Relaxed structures: CsReCl6

In CsReCl6, every Cs atom was replaced by Na, K or Rb. Each began in the structure of CsReCl6, and the atoms and the lattice relaxed within its symmetry.

CsReCl6 (R-3), spin-polarized, relaxed in r2SCAN+D3(BJ)-ATM:
{"group": "R-3", "cell": {"a": 9.332, "c": 8.83}, "sites": [["Cl", "18f", 0.0467, 0.8248, 0.6519], ["Cs", "3a", 0, 0, 0], ["Re", "3b", 0, 0, 0.5]]}

NaReCl6 (R-3), spin-polarized, relaxed in PBEsol (doubtful: two programs disagree under PBEsol):
{"group": "R-3", "cell": {"a": 10.351, "c": 6.954}, "sites": [["Cl", "18f", 0.0143, 0.8257, 0.6923], ["Na", "3a", 0, 0, 0], ["Re", "3b", 0, 0, 0.5]]}

NaReCl6 (R-3), spin-polarized, relaxed in r2SCAN+D3(BJ)-ATM:
{"group": "R-3", "cell": {"a": 10.169, "c": 6.966}, "sites": [["Cl", "18f", 0.0189, 0.8246, 0.6937], ["Na", "3a", 0, 0, 0], ["Re", "3b", 0, 0, 0.5]]}

KReCl6 (R-3), spin-polarized, relaxed in PBEsol:
{"group": "R-3", "cell": {"a": 9.282, "c": 8.194}, "sites": [["Cl", "18f", 0.0505, 0.8279, 0.6635], ["K", "3a", 0, 0, 0], ["Re", "3b", 0, 0, 0.5]]}

KReCl6 (R-3), spin-polarized, relaxed in r2SCAN+D3(BJ)-ATM:
{"group": "R-3", "cell": {"a": 9.203, "c": 8.293}, "sites": [["Cl", "18f", 0.0553, 0.8288, 0.6626], ["K", "3a", 0, 0, 0], ["Re", "3b", 0, 0, 0.5]]}

RbReCl6 (R-3), spin-polarized, relaxed in PBEsol:
{"group": "R-3", "cell": {"a": 9.27, "c": 8.456}, "sites": [["Cl", "18f", 0.0498, 0.8269, 0.6582], ["Rb", "3a", 0, 0, 0], ["Re", "3b", 0, 0, 0.5]]}

RbReCl6 (R-3), spin-polarized, relaxed in r2SCAN+D3(BJ)-ATM:
{"group": "R-3", "cell": {"a": 9.231, "c": 8.515}, "sites": [["Cl", "18f", 0.0531, 0.8275, 0.658], ["Rb", "3a", 0, 0, 0], ["Re", "3b", 0, 0, 0.5]]}

RbReCl6 (R-3), held on the lattice of CsReCl6, spin-polarized, relaxed in r2SCAN:
{"group": "R-3", "cell": {"a": 9.442, "c": 8.925}, "sites": [["Cl", "18f", 0.0541, 0.8327, 0.6516], ["Rb", "3a", 0, 0, 0], ["Re", "3b", 0, 0, 0.5]]}

RbReCl6 (R-3), held on the lattice of CsReCl6, spin-polarized, relaxed in PBEsol:
{"group": "R-3", "cell": {"a": 9.343, "c": 8.758}, "sites": [["Cl", "18f", 0.0502, 0.829, 0.6534], ["Rb", "3a", 0, 0, 0], ["Re", "3b", 0, 0, 0.5]]}

RbReCl6 (R-3), held on the lattice of CsReCl6, spin-polarized, relaxed in r2SCAN+D3(BJ)-ATM:
{"group": "R-3", "cell": {"a": 9.331, "c": 8.831}, "sites": [["Cl", "18f", 0.0539, 0.8303, 0.6531], ["Rb", "3a", 0, 0, 0], ["Re", "3b", 0, 0, 0.5]]}
